Relaxed crystal structures

Cu3InAlBi3 (P4/nmm), relaxed in r2SCAN+rVV10:
{"group": "P4/nmm", "origin": 2, "cell": {"a": 4.238, "c": 19.423}, "sites": [["Cu", "2c", 0.25, 0.25, -0.0007], ["Cu", "4f", 0.75, 0.25, 0.0676], ["In", "2c", 0.25, 0.25, 0.5228], ["Al", "2c", 0.25, 0.25, 0.8617], ["Bi", "2c", 0.25, 0.25, 0.1666], ["Bi", "2c", 0.25, 0.25, 0.3553], ["Bi", "2c", 0.25, 0.25, 0.7064]]}

Cu3InAlBi3 (P3m1), relaxed in r2SCAN+rVV10:
{"group": "P3m1", "cell": {"a": 4.052, "c": 12.649}, "sites": [["Bi", "1a", 0, 0, 0], ["In", "1a", 0, 0, 0.2335], ["Bi", "1b", "1/3", "2/3", 0.3968], ["Al", "1b", "1/3", "2/3", 0.6197], ["Cu", "1c", "2/3", "1/3", 0.5433], ["Bi", "1c", "2/3", "1/3", 0.7774], ["Cu", "1a", 0, 0, 0.654], ["Cu", "1c", "2/3", "1/3", 1.1144]]}

Cu2Bi (Fm-3m), relaxed in r2SCAN+rVV10:
{"group": "Fm-3m", "cell": {"a": 6.175}, "sites": [["Bi", "4a", 0, 0, 0], ["Cu", "8c", 0.25, 0.25, 0.25]]}

Cu3InAlBi3 (P-1), relaxed in r2SCAN+rVV10:
{"group": "P-1", "cell": {"a": 4.498, "b": 5.059, "c": 79.167, "alpha": 90.86, "beta": 91.16, "gamma": 90}, "sites": [["Al", "2i", 0.1666, 0.2532, 0.0132], ["Cu", "2i", 0.168, 0.7531, 0.0132], ["Cu", "2i", 0.6655, 0.0019, 0.0132], ["Cu", "2i", 0.6654, 0.5041, 0.0132], ["Al", "2i", 0.8532, 0.7591, 0.0396], ["Cu", "2i", 0.8499, 0.2592, 0.0395], ["Cu", "2i", 0.3539, 0.0109, 0.0396], ["Cu", "2i", 0.354, 0.5078, 0.0396], ["Al", "2i", 0.1841, 0.2657, 0.0661], ["Cu", "2i", 0.1899, 0.7656, 0.0658], ["Cu", "2i", 0.6854, 0.0151, 0.066], ["Cu", "2i", 0.6852, 0.5159, 0.066], ["Al", "2i", 0.8734, 0.7717, 0.0923], ["Cu", "2i", 0.8682, 0.2718, 0.0926], ["Cu", "2i", 0.3752, 0.021, 0.0923], ["Cu", "2i", 0.375, 0.5227, 0.0923], ["Al", "2i", 0.2032, 0.2779, 0.1182], ["Cu", "2i", 0.2124, 0.7779, 0.1183], ["Cu", "2i", 0.7058, 0.0268, 0.1194], ["Cu", "2i", 0.706, 0.5295, 0.1193], ["In", "2i", 0.5755, 0.2853, 0.1491], ["Bi", "2i", 0.9685, 0.7846, 0.1489], ["In", "2i", 0.5887, 0.7898, 0.1835], ["Bi", "2i", 0.2023, 0.2883, 0.1798], ["In", "2i", 0.6005, 0.2944, 0.2132], ["Bi", "2i", 1.0028, 0.7949, 0.2149], ["In", "2i", 0.6419, 0.8038, 0.2474], ["Bi", "2i", 0.2477, 0.3047, 0.2465], ["In", "2i", 0.6711, 0.314, 0.2778], ["Bi", "2i", 1.0712, 0.8237, 0.279], ["Bi", "2i", -0.0971, 0.7126, 0.3167], ["Bi", "2i", 0.4004, 0.2999, 0.3165], ["Bi", "2i", 0.4414, 0.2668, 0.356], ["Bi", "2i", -0.0587, 0.8578, 0.3579], ["Bi", "2i", -0.0436, 0.818, 0.3975], ["Bi", "2i", 0.456, 0.4103, 0.3986], ["Bi", "2i", 0.4739, 0.3734, 0.438], ["Bi", "2i", -0.0263, 0.9647, 0.4395], ["Bi", "2i", -0.0087, -0.074, 0.4789], ["Bi", "2i", 0.4912, 0.5183, 0.4802]]}

Cu3InAlBi3 (P-1), relaxed in r2SCAN+rVV10:
{"group": "P-1", "cell": {"a": 4.482, "b": 5.047, "c": 80.38, "alpha": 89.25, "beta": 88.75, "gamma": 90.24}, "sites": [["Al", "2i", 0.1561, 0.2465, 0.013], ["Cu", "2i", 0.1592, 0.7462, 0.0131], ["Cu", "2i", 0.6563, -0.0038, 0.0129], ["Cu", "2i", 0.6552, 0.4975, 0.013], ["Al", "2i", 0.8224, 0.7434, 0.039], ["Cu", "2i", 0.8199, 0.2427, 0.0391], ["Cu", "2i", 0.3247, -0.0058, 0.039], ["Cu", "2i", 0.3227, 0.4916, 0.0391], ["Al", "2i", 0.1348, 0.2356, 0.0651], ["Cu", "2i", 0.1386, 0.7352, 0.0649], ["Cu", "2i", 0.6344, -0.016, 0.0652], ["Cu", "2i", 0.6352, 0.4864, 0.065], ["Al", "2i", 0.8022, 0.7306, 0.0912], ["Cu", "2i", 0.7958, 0.2323, 0.0911], ["Cu", "2i", 0.3015, -0.0176, 0.0909], ["Cu", "2i", 0.3053, 0.4827, 0.0911], ["Al", "2i", 0.1103, 0.2279, 0.1164], ["Cu", "2i", 0.126, 0.7284, 0.1169], ["Cu", "2i", 0.6153, -0.0245, 0.1173], ["Cu", "2i", 0.6151, 0.4755, 0.118], ["In", "2i", 0.446, 0.2172, 0.1468], ["In", "2i", 0.8425, 0.7334, 0.1452], ["In", "2i", 0.4582, 0.8422, 0.1768], ["Bi", "2i", 0.0285, 0.3768, 0.175], ["In", "2i", 0.3853, 0.3827, 0.2102], ["Bi", "2i", 0.79, 0.89, 0.2089], ["In", "2i", 0.3802, 0.8893, 0.2408], ["Bi", "2i", -0.0296, 0.3974, 0.2418], ["Bi", "2i", 0.6191, 0.874, 0.279], ["Bi", "2i", 0.1189, 0.2881, 0.2793], ["Bi", "2i", 0.5784, 0.8184, 0.3183], ["Bi", "2i", 0.0763, 0.4088, 0.32], ["Bi", "2i", 0.5618, 0.9356, 0.3599], ["Bi", "2i", 0.0638, 0.3459, 0.359], ["Bi", "2i", 0.545, 0.8779, 0.3989], ["Bi", "2i", 0.0427, 0.4682, 0.4002], ["Bi", "2i", 0.5252, 0.9978, 0.4403], ["Bi", "2i", 0.0275, 0.4074, 0.4391], ["Bi", "2i", 0.5098, 0.9389, 0.4793], ["Bi", "2i", 0.0075, 0.5293, 0.4805]]}

Cu3InAlBi3 (P-1), relaxed in r2SCAN+rVV10:
{"group": "P-1", "cell": {"a": 4.482, "b": 4.498, "c": 106.727, "alpha": 88.26, "beta": 90.29, "gamma": 119.79}, "sites": [["Al", "2i", 0.1919, -0.0095, 0.0098], ["Cu", "2i", 0.5126, 0.6562, 0.0099], ["Cu", "2i", 0.8485, 0.3261, 0.01], ["Al", "2i", 0.8001, -0.0287, 0.0299], ["Cu", "2i", 0.1407, 0.6383, 0.0298], ["Cu", "2i", 0.474, 0.3079, 0.0297], ["Cu", "2i", 0.138, -0.0399, 0.0489], ["Cu", "2i", 0.4686, 0.6204, 0.0493], ["Cu", "2i", 0.7975, 0.2886, 0.0491], ["Cu", "2i", 0.7946, -0.0586, 0.0684], ["Al", "2i", 0.1175, 0.6076, 0.0681], ["Cu", "2i", 0.4563, 0.2689, 0.0686], ["Cu", "2i", 0.1496, -0.0791, 0.0885], ["Al", "2i", 0.4902, 0.5949, 0.0881], ["Cu", "2i", 0.8174, 0.2551, 0.0882], ["Cu", "2i", 0.8069, -0.1272, 0.1081], ["Cu", "2i", 0.1419, 0.5426, 0.1078], ["Al", "2i", 0.4707, 0.2002, 0.1083], ["In", "2i", 0.1273, -0.1486, 0.1339], ["Cu", "2i", 0.4648, 0.5245, 0.1271], ["Cu", "2i", 0.8023, 0.1938, 0.1269], ["Bi", "2i", 0.4511, 0.5166, 0.1522], ["In", "2i", 0.7792, 1.1562, 0.1699], ["Bi", "2i", 1.108, 0.8089, 0.183], ["In", "2i", 1.0965, 0.7759, 0.21], ["Bi", "2i", 0.426, 0.4313, 0.221], ["In", "2i", 0.4181, 0.4085, 0.2481], ["Bi", "2i", 0.7476, 1.0637, 0.2591], ["In", "2i", 0.7388, 1.0402, 0.2862], ["Bi", "2i", 1.0678, 0.694, 0.2984], ["Bi", "2i", 0.3938, 0.34, 0.3213], ["Bi", "2i", 0.7219, 0.9917, 0.3367], ["Bi", "2i", 1.0476, 0.6366, 0.3595], ["Bi", "2i", 0.3759, 0.2887, 0.3748], ["Bi", "2i", 0.7013, 0.9328, 0.3976], ["Bi", "2i", 1.0296, 0.5851, 0.4129], ["Bi", "2i", 0.3551, 0.2292, 0.4355], ["Bi", "2i", 0.6834, 0.8816, 0.4507], ["Bi", "2i", 1.0089, 0.5256, 0.4734], ["Bi", "2i", 0.3373, 0.178, 0.4886]]}

Cu3Al (C2), relaxed in r2SCAN+rVV10:
{"group": "C2", "cell": {"a": 7.674, "b": 4.448, "c": 8.43, "beta": 91.45}, "sites": [["Cu", "2a", 0, 0, 0], ["Cu", "4c", 0.0075, 0.6693, 0.2477], ["Cu", "4c", 0.1594, 0.1703, 0.752], ["Cu", "4c", 0.1654, 0.5032, 1], ["Cu", "4c", 0.1667, 0.4868, 0.5001], ["Al", "2b", 0, 0.9825, 0.5], ["Al", "4c", 0.1765, 0.1727, 0.2428]]}

Cu3InAlBi3 (P1), relaxed in r2SCAN+rVV10:
{"group": "P1", "cell": {"a": 4.498, "b": 5.054, "c": 79.113, "alpha": 91.25, "beta": 89.6, "gamma": 90.1}, "sites": [["Al", "1a", 0.833, 0.75, 0.0005], ["Cu", "1a", 0.8297, 0.2499, 0.0006], ["Cu", "1a", 0.3321, -0.0001, -0.0005], ["Cu", "1a", 0.3316, 0.4985, -0.0005], ["Al", "1a", 0.1534, 0.258, 0.0266], ["Cu", "1a", 0.1567, 0.7578, 0.0261], ["Cu", "1a", 0.65, 0.0092, 0.0264], ["Cu", "1a", 0.6498, 0.5075, 0.0264], ["Al", "1a", 0.829, 0.7684, 0.0527], ["Cu", "1a", 0.821, 0.2683, 0.0529], ["Cu", "1a", 0.3277, 0.0185, 0.0528], ["Cu", "1a", 0.3273, 0.5177, 0.0528], ["Al", "1a", 0.148, 0.2766, 0.0791], ["Cu", "1a", 0.1508, 0.777, 0.0793], ["Cu", "1a", 0.6465, 0.0251, 0.0793], ["Cu", "1a", 0.647, 0.5288, 0.0792], ["Al", "1a", 0.8215, 0.7866, 0.1057], ["Cu", "1a", 0.8199, 0.287, 0.1056], ["Cu", "1a", 0.3218, 0.0374, 0.1057], ["Cu", "1a", 0.3228, 0.5357, 0.1057], ["Al", "1a", 0.1417, 0.2954, 0.1321], ["Cu", "1a", 0.1448, 0.7953, 0.1321], ["Cu", "1a", 0.6417, 0.045, 0.132], ["Cu", "1a", 0.6414, 0.5463, 0.1321], ["Al", "1a", 0.8149, 0.8058, 0.1585], ["Cu", "1a", 0.8117, 0.3051, 0.1585], ["Cu", "1a", 0.317, 0.0569, 0.1585], ["Cu", "1a", 0.3153, 0.5541, 0.1585], ["Al", "1a", 0.1344, 0.3142, 0.185], ["Cu", "1a", 0.1383, 0.8136, 0.1848], ["Cu", "1a", 0.6345, 0.0626, 0.185], ["Cu", "1a", 0.6345, 0.5646, 0.1849], ["Al", "1a", 0.8105, 0.8221, 0.2114], ["Cu", "1a", 0.804, 0.3239, 0.2113], ["Cu", "1a", 0.3097, 0.074, 0.2112], ["Cu", "1a", 0.3136, 0.5744, 0.2113], ["Al", "1a", 0.1248, 0.3345, 0.237], ["Cu", "1a", 0.1409, 0.8351, 0.2375], ["Cu", "1a", 0.6296, 0.0825, 0.2379], ["Cu", "1a", 0.6303, 0.5827, 0.2386], ["In", "1a", 0.4708, 0.3399, 0.2679], ["In", "1a", 0.8623, 0.8551, 0.2663], ["In", "1a", 0.4737, 0.9788, 0.2985], ["Bi", "1a", 0.0522, 0.5089, 0.2963], ["In", "1a", 0.4354, 0.525, 0.3316], ["Bi", "1a", 0.8345, 1.0282, 0.3304], ["In", "1a", 0.4352, 1.0413, 0.3631], ["Bi", "1a", 0.0385, 0.542, 0.3634], ["In", "1a", 0.4208, 0.5517, 0.3958], ["Bi", "1a", 0.8176, 1.0525, 0.3953], ["In", "1a", 0.4244, 1.0622, 0.4279], ["Bi", "1a", 0.0261, 0.5614, 0.4277], ["In", "1a", 0.4147, 0.5753, 0.4597], ["Bi", "1a", 0.8136, 1.0766, 0.4602], ["In", "1a", 0.4219, 1.0977, 0.4925], ["Bi", "1a", 0.0253, 0.5975, 0.4926], ["In", "1a", 0.4301, 0.6169, 0.524], ["Bi", "1a", 0.829, 1.1267, 0.524], ["Bi", "1a", 0.6505, 1.0081, 0.5628], ["Bi", "1a", 0.1489, 0.5963, 0.5611], ["Bi", "1a", 0.661, 1.1218, 0.6031], ["Bi", "1a", 0.1626, 0.5292, 0.6018], ["Bi", "1a", 0.6512, 1.0386, 0.6437], ["Bi", "1a", 0.1499, 0.6316, 0.6431], ["Bi", "1a", 0.6438, 1.1457, 0.6842], ["Bi", "1a", 0.1451, 0.5529, 0.6836], ["Bi", "1a", 0.6387, 1.0668, 0.7249], ["Bi", "1a", 0.1378, 0.6599, 0.7245], ["Bi", "1a", 0.6315, 0.1747, 0.7655], ["Bi", "1a", 0.1325, 0.5804, 0.7651], ["Bi", "1a", 0.6263, 0.0975, 0.8064], ["Bi", "1a", 0.1259, 0.6886, 0.8061], ["Bi", "1a", 0.6203, 0.206, 0.8466], ["Bi", "1a", 0.1207, 0.6093, 0.8461], ["Bi", "1a", 0.6162, 0.131, 0.8886], ["Bi", "1a", 0.1162, 0.7187, 0.8881], ["Bi", "1a", 0.6117, 0.2363, 0.9276], ["Bi", "1a", 0.1121, 0.6417, 0.927], ["Bi", "1a", 0.105, 0.2363, 0.9701], ["Bi", "1a", 0.5274, 0.7403, 0.9685]]}

Cu3InAlBi3 (P1), relaxed in r2SCAN+rVV10:
{"group": "P1", "cell": {"a": 4.576, "b": 4.311, "c": 89.205, "alpha": 91.35, "beta": 91.59, "gamma": 90.28}, "sites": [["Cu", "1a", 0.667, 0.25, 0], ["Cu", "1a", 0.339, 0.75, -0.0005], ["Al", "1a", 0.1736, 0.2571, 0.0136], ["Cu", "1a", 0.8538, 0.7565, 0.0127], ["Cu", "1a", 0.6838, 0.2644, 0.0277], ["Cu", "1a", 0.3713, 0.7641, 0.0273], ["Cu", "1a", 0.2002, 0.2715, 0.0418], ["Al", "1a", 0.8799, 0.7711, 0.0411], ["Cu", "1a", 0.7083, 0.2783, 0.0556], ["Cu", "1a", 0.3906, 0.7783, 0.0555], ["Al", "1a", 0.2178, 0.2854, 0.0699], ["Cu", "1a", 0.897, 0.7851, 0.0695], ["Cu", "1a", 0.7249, 0.2924, 0.0839], ["Cu", "1a", 0.4108, 0.7923, 0.0836], ["Cu", "1a", 0.2371, 0.2995, 0.0979], ["Al", "1a", 0.919, 0.7993, 0.0977], ["Cu", "1a", 0.7426, 0.3063, 0.1119], ["Cu", "1a", 0.4283, 0.8064, 0.1119], ["Al", "1a", 0.2519, 0.3134, 0.126], ["Cu", "1a", 0.9336, 0.8132, 0.1258], ["Cu", "1a", 0.7592, 0.3204, 0.1401], ["Cu", "1a", 0.4457, 0.8204, 0.1399], ["Cu", "1a", 0.2717, 0.3276, 0.1542], ["Al", "1a", 0.953, 0.8273, 0.1539], ["Cu", "1a", 0.7776, 0.3344, 0.1682], ["Cu", "1a", 0.463, 0.8345, 0.1681], ["Al", "1a", 0.2882, 0.3417, 0.1824], ["Cu", "1a", 0.9696, 0.8412, 0.182], ["Cu", "1a", 0.7977, 0.3486, 0.1964], ["Cu", "1a", 0.4828, 0.8485, 0.196], ["Cu", "1a", 0.3148, 0.3559, 0.2108], ["Al", "1a", 0.9903, 0.8555, 0.2099], ["Cu", "1a", 0.8223, 0.363, 0.2246], ["Cu", "1a", 0.5028, 0.8628, 0.2242], ["Al", "1a", 0.3362, 0.3706, 0.2393], ["Cu", "1a", 1.0144, 0.8698, 0.2377], ["Cu", "1a", 0.8434, 0.3784, 0.2531], ["Cu", "1a", 0.5393, 0.8775, 0.2525], ["Cu", "1a", 0.3741, 0.3862, 0.2678], ["Al", "1a", 1.046, 0.8852, 0.2647], ["In", "1a", 0.9133, 0.3981, 0.2861], ["In", "1a", 0.4676, 0.8985, 0.2879], ["Bi", "1a", 0.0713, 0.3802, 0.3189], ["In", "1a", 0.5842, 0.8734, 0.3208], ["In", "1a", -0.0575, 0.4811, 0.3546], ["Bi", "1a", 0.4495, 0.9778, 0.3537], ["Bi", "1a", 0.1258, 0.379, 0.3886], ["In", "1a", 0.6338, 0.8767, 0.3877], ["In", "1a", -0.0456, 0.5313, 0.4208], ["Bi", "1a", 0.4664, 1.032, 0.4233], ["Bi", "1a", 0.2191, 0.3739, 0.455], ["In", "1a", 0.7414, 0.8617, 0.4541], ["In", "1a", 0.0182, 0.5407, 0.489], ["Bi", "1a", 0.5271, 1.0378, 0.4851], ["Bi", "1a", 0.1337, 0.5328, 0.5222], ["Bi", "1a", 0.6692, 1.0323, 0.5263], ["Bi", "1a", 0.2086, 0.554, 0.5638], ["Bi", "1a", 0.6863, 1.0542, 0.5603], ["Bi", "1a", 0.2355, 0.5681, 0.5976], ["Bi", "1a", 0.7508, 1.0689, 0.6024], ["Bi", "1a", 0.2759, 0.5876, 0.6407], ["Bi", "1a", 0.7676, 1.0859, 0.636], ["Bi", "1a", 0.2934, 0.6045, 0.6743], ["Bi", "1a", 0.7993, 1.1066, 0.6791], ["Bi", "1a", 0.3215, 0.6252, 0.7175], ["Bi", "1a", 0.8162, 1.1231, 0.7126], ["Bi", "1a", 0.3389, 0.642, 0.751], ["Bi", "1a", 0.8446, 0.1441, 0.7559], ["Bi", "1a", 0.3694, 0.6624, 0.7942], ["Bi", "1a", 0.8622, 0.1606, 0.7894], ["Bi", "1a", 0.3872, 0.679, 0.8278], ["Bi", "1a", 0.8985, 0.1802, 0.8326], ["Bi", "1a", 0.4397, 0.6962, 0.8707], ["Bi", "1a", 0.9215, 0.1961, 0.8662], ["Bi", "1a", 0.4684, 0.7115, 0.9043], ["Bi", "1a", 0.9956, 0.2106, 0.9081], ["Bi", "1a", 0.611, 0.7261, 0.949], ["Bi", "1a", 1.0646, 0.2258, 0.9423], ["In", "1a", 0.2553, 0.2403, 0.9786], ["In", "1a", 0.8015, 0.7411, 0.9815]]}

Cu3InAlBi3 (P-1), relaxed in r2SCAN+rVV10:
{"group": "P-1", "cell": {"a": 4.589, "b": 4.599, "c": 99.356, "alpha": 89.55, "beta": 88.17, "gamma": 65.38}, "sites": [["Cu", "2i", 0.2488, 0.7476, 0.0001], ["Al", "2i", 0.7226, 0.7714, 0.0123], ["Cu", "2i", 0.2216, 0.2693, 0.0128], ["Cu", "2i", 0.1931, 0.7924, 0.0252], ["Cu", "2i", 0.692, 0.2932, 0.025], ["Cu", "2i", 0.6637, 0.8161, 0.0374], ["Al", "2i", 0.1627, 0.3138, 0.038], ["Cu", "2i", 0.1339, 0.8321, 0.0505], ["Cu", "2i", 0.6369, 0.3383, 0.05], ["Al", "2i", 0.6063, 0.8606, 0.0624], ["Cu", "2i", 0.1036, 0.3556, 0.0633], ["Cu", "2i", 0.066, 0.8871, 0.0758], ["Cu", "2i", 0.5669, 0.3909, 0.0749], ["Cu", "2i", 0.5299, 0.9216, 0.0873], ["Al", "2i", 0.0245, 0.4176, 0.0885], ["Cu", "2i", -0.001, 0.9384, 0.1013], ["Cu", "2i", 0.4999, 0.4412, 0.0997], ["Al", "2i", 0.4841, 0.9551, 0.1123], ["Cu", "2i", -0.0175, 0.4517, 0.1141], ["Cu", "2i", 0.4733, 0.469, 0.1237], ["In", "2i", 0.9621, -0.0314, 0.1323], ["Bi", "2i", 0.3122, 0.3446, 0.1484], ["In", "2i", 0.5677, -0.4064, 0.1706], ["Bi", "2i", 0.9042, -0.058, 0.1816], ["In", "2i", 0.8388, -0.0886, 0.2107], ["Bi", "2i", 1.1804, 0.2626, 0.2208], ["In", "2i", 1.1688, 0.264, 0.25], ["Bi", "2i", 0.5104, -0.385, 0.26], ["In", "2i", 0.453, -0.2491, 0.2886], ["Bi", "2i", 0.8077, 0.0791, 0.3002], ["Bi", "2i", 0.99, 0.5895, 0.3235], ["Bi", "2i", 0.3644, -0.1156, 0.3399], ["Bi", "2i", 0.6058, 0.3384, 0.3606], ["Bi", "2i", 0.9879, 0.6194, 0.3776], ["Bi", "2i", 0.2296, 0.0684, 0.3979], ["Bi", "2i", 0.6157, 0.3433, 0.4151], ["Bi", "2i", 0.8583, 0.7897, 0.4353], ["Bi", "2i", 0.2463, 0.0618, 0.4526], ["Bi", "2i", 0.4897, 0.5068, 0.4726], ["Bi", "2i", 0.8786, 0.7775, 0.49]]}

Cu3InAlBi3 (P1), relaxed in r2SCAN+rVV10:
{"group": "P1", "cell": {"a": 4.547, "b": 4.847, "c": 98.628, "alpha": 90.2, "beta": 88.11, "gamma": 62.38}, "sites": [["Cu", "1a", 0.232, 0.734, 0.9972], ["Al", "1a", 0.6895, 0.8028, 0.0099], ["Cu", "1a", 0.2296, 0.3451, 0.0153], ["Cu", "1a", 0.1238, 0.8991, 0.022], ["Cu", "1a", 0.6667, 0.4344, 0.0277], ["Cu", "1a", 0.5628, 0.9864, 0.0345], ["Al", "1a", 0.1025, 0.5293, 0.0398], ["Cu", "1a", 0.0217, 0.0639, 0.0467], ["Cu", "1a", 0.5599, 0.5989, 0.0526], ["Al", "1a", 0.4797, 0.1316, 0.0596], ["Cu", "1a", 0.021, 0.6773, 0.065], ["Cu", "1a", 0.9176, 0.2289, 0.0714], ["Cu", "1a", 0.4625, 0.7642, 0.0778], ["Cu", "1a", 0.3575, 0.3154, 0.0841], ["Al", "1a", 0.9013, 0.8641, 0.0895], ["Cu", "1a", 0.3534, 0.9408, 0.1028], ["Cu", "1a", 0.8206, 0.397, 0.096], ["Al", "1a", 0.2985, 0.4695, 0.1093], ["Cu", "1a", 0.8185, 0.9961, 0.1147], ["Cu", "1a", 0.7802, 0.5143, 0.1202], ["In", "1a", 0.3066, 1.0133, 0.1315], ["Bi", "1a", 0.641, 0.3718, 0.1457], ["In", "1a", 0.8816, 0.5569, 0.1702], ["Bi", "1a", 0.192, 0.9154, 0.1806], ["In", "1a", 0.1155, 0.9104, 0.2101], ["Bi", "1a", 0.4304, 0.2702, 0.2198], ["In", "1a", 0.4056, 0.2927, 0.2493], ["Bi", "1a", 0.7204, 0.6522, 0.2591], ["In", "1a", 0.6898, 0.6727, 0.2886], ["Bi", "1a", 0.0046, 1.032, 0.2984], ["In", "1a", -0.0253, 1.0531, 0.3279], ["Bi", "1a", 0.2896, 0.4124, 0.3377], ["In", "1a", 0.2577, 0.4368, 0.3671], ["Bi", "1a", 0.5728, 0.7958, 0.3769], ["In", "1a", 0.5462, 0.8074, 0.4064], ["Bi", "1a", 0.8613, 0.1664, 0.4162], ["In", "1a", 0.7673, 0.3168, 0.445], ["Bi", "1a", 0.0932, 0.6527, 0.4562], ["Bi", "1a", 0.3, 0.2003, 0.4802], ["Bi", "1a", 0.6409, 0.4991, 0.4966], ["Bi", "1a", 0.89, 0.9707, 0.5173], ["Bi", "1a", 0.2384, 0.254, 0.5343], ["Bi", "1a", 0.4899, 0.7207, 0.5546], ["Bi", "1a", 0.8409, 0.9985, 0.5719], ["Bi", "1a", 0.0935, 0.4628, 0.592], ["Bi", "1a", 0.4457, 0.7383, 0.6093], ["Bi", "1a", 0.6987, 0.2016, 0.6294], ["Bi", "1a", 0.0516, 0.4761, 0.6467], ["Bi", "1a", 0.3044, 0.9392, 0.6667], ["Bi", "1a", 0.6577, 0.2133, 0.6842], ["Bi", "1a", -0.0901, 0.6764, 0.7041], ["Bi", "1a", 0.2632, 0.9511, 0.7215], ["Bi", "1a", 0.5148, 0.4146, 0.7416], ["Bi", "1a", 0.868, 0.6904, 0.7589], ["Bi", "1a", 0.1178, 0.1548, 0.7791], ["Bi", "1a", 0.4703, 0.4342, 0.7963], ["Bi", "1a", 0.7188, 0.8975, 0.8167], ["Bi", "1a", 0.0654, 0.1924, 0.8336], ["Bi", "1a", 0.3342, 0.6302, 0.8536], ["In", "1a", 0.6777, -0.0616, 0.8686], ["Cu", "1a", 0.2314, 0.4636, 0.8801], ["Cu", "1a", 0.1621, -0.0072, 0.885], ["Al", "1a", 0.6983, 0.5269, 0.8912], ["Cu", "1a", 0.1669, 0.6066, 0.9042], ["Cu", "1a", 0.6314, 0.0602, 0.8971], ["Al", "1a", 0.0912, 0.1362, 0.9104], ["Cu", "1a", 0.6349, 0.6871, 0.9162], ["Cu", "1a", 0.5311, 0.2363, 0.9223], ["Cu", "1a", 0.0785, 0.7751, 0.9288], ["Cu", "1a", 0.9732, 0.3267, 0.935], ["Al", "1a", 0.5158, 0.873, 0.9406], ["Cu", "1a", 0.4367, 0.4048, 0.9474], ["Cu", "1a", 0.9749, 0.9412, 0.9534], ["Al", "1a", 0.8967, 0.4735, 0.9602], ["Cu", "1a", 0.4369, 0.0173, 0.9657], ["Cu", "1a", 0.3324, 0.5696, 0.9723], ["Cu", "1a", 0.8762, 0.105, 0.9782], ["Cu", "1a", 0.7709, 0.6582, 0.9848], ["Al", "1a", 0.3112, 0.2011, 0.9902], ["Cu", "1a", 0.7693, 0.2693, 0.0029]]}

Cu3InAlBi3 (P21/c), relaxed in r2SCAN+rVV10:
{"group": "P2_1/c", "cell": {"a": 47.238, "b": 4.599, "c": 6.505, "beta": 92.52}, "sites": [["Cu", "4e", 0.0088, 0.0957, 0.1785], ["Cu", "4e", 0.043, 0.091, 0.8902], ["Cu", "4e", 0.0604, 0.5798, 0.7471], ["Cu", "4e", 0.0775, 0.0924, 0.6045], ["Cu", "4e", 0.1113, 0.0898, 0.3153], ["Cu", "4e", 0.1292, 0.605, 0.1698], ["In", "4e", 0.1525, 0.1215, 0.0339], ["In", "4e", 0.1896, 0.6663, 0.213], ["Al", "4e", 0.0271, 0.598, 0.0384], ["Al", "4e", 0.0938, 0.5945, 0.4551], ["Bi", "4e", 0.229, 0.1507, 0.4095], ["Bi", "4e", 0.281, 0.7484, 0.4205], ["Bi", "4e", 0.3283, 0.2032, 0.4386], ["Bi", "4e", 0.3782, 0.7253, 0.9578], ["Bi", "4e", 0.4265, 0.2158, 0.4744], ["Bi", "4e", 0.4758, 0.7198, 0.9916]]}

Cu3InAlBi3 (P-1), no spin, relaxed in r2SCAN+rVV10:
{"group": "P-1", "cell": {"a": 4.491, "b": 4.509, "c": 106.613, "alpha": 90.38, "beta": 91.6, "gamma": 119.9}, "sites": [["Al", "2i", 0.2038, 0.0043, 0.0098], ["Cu", "2i", 0.5245, 0.6713, 0.0099], ["Cu", "2i", 0.8615, 0.3416, 0.01], ["Al", "2i", 0.8394, 0.0185, 0.0299], ["Cu", "2i", 0.1791, 0.6846, 0.0299], ["Cu", "2i", 0.5125, 0.3536, 0.0296], ["Cu", "2i", 0.2003, 0.0363, 0.0489], ["Cu", "2i", 0.5321, 0.6962, 0.0492], ["Cu", "2i", 0.8582, 0.3632, 0.0491], ["Cu", "2i", 0.8838, 0.0467, 0.0684], ["Al", "2i", 0.2089, 0.7155, 0.068], ["Cu", "2i", 0.5473, 0.3779, 0.0687], ["Cu", "2i", 0.2646, 0.06, 0.0885], ["Al", "2i", 0.6062, 0.735, 0.0882], ["Cu", "2i", 0.9326, 0.3939, 0.088], ["Cu", "2i", 0.9505, 0.0467, 0.1083], ["Cu", "2i", 0.2811, 0.708, 0.1076], ["Al", "2i", 0.6206, 0.3747, 0.1083], ["In", "2i", 0.2892, 0.0488, 0.1318], ["Cu", "2i", 0.6162, 0.7125, 0.1276], ["Cu", "2i", 0.9586, 0.3856, 0.1278], ["In", "2i", 0.3012, 0.5684, 0.1518], ["Bi", "2i", -0.0216, -0.0883, 0.1642], ["In", "2i", 0.0209, -0.0507, 0.1914], ["Bi", "2i", 0.6988, 0.2909, 0.2024], ["In", "2i", 0.7192, 0.3038, 0.2295], ["Bi", "2i", 0.3975, 0.6458, 0.2404], ["In", "2i", 0.4244, 0.663, 0.2676], ["Bi", "2i", 0.104, 0.0061, 0.2798], ["Bi", "2i", 0.7944, 0.355, 0.3026], ["Bi", "2i", 0.4769, 0.6995, 0.318], ["Bi", "2i", 0.1675, 0.0495, 0.3408], ["Bi", "2i", 0.8498, 0.3937, 0.3561], ["Bi", "2i", 0.5405, 0.7443, 0.3788], ["Bi", "2i", 0.2227, 0.0884, 0.3941], ["Bi", "2i", 0.9133, 0.4388, 0.4167], ["Bi", "2i", 0.5954, 0.7828, 0.4319], ["Bi", "2i", 0.2861, 0.1334, 0.4545], ["Bi", "2i", 0.9682, 0.4774, 0.4697], ["Bi", "2i", 0.6589, 0.828, 0.4924]]}
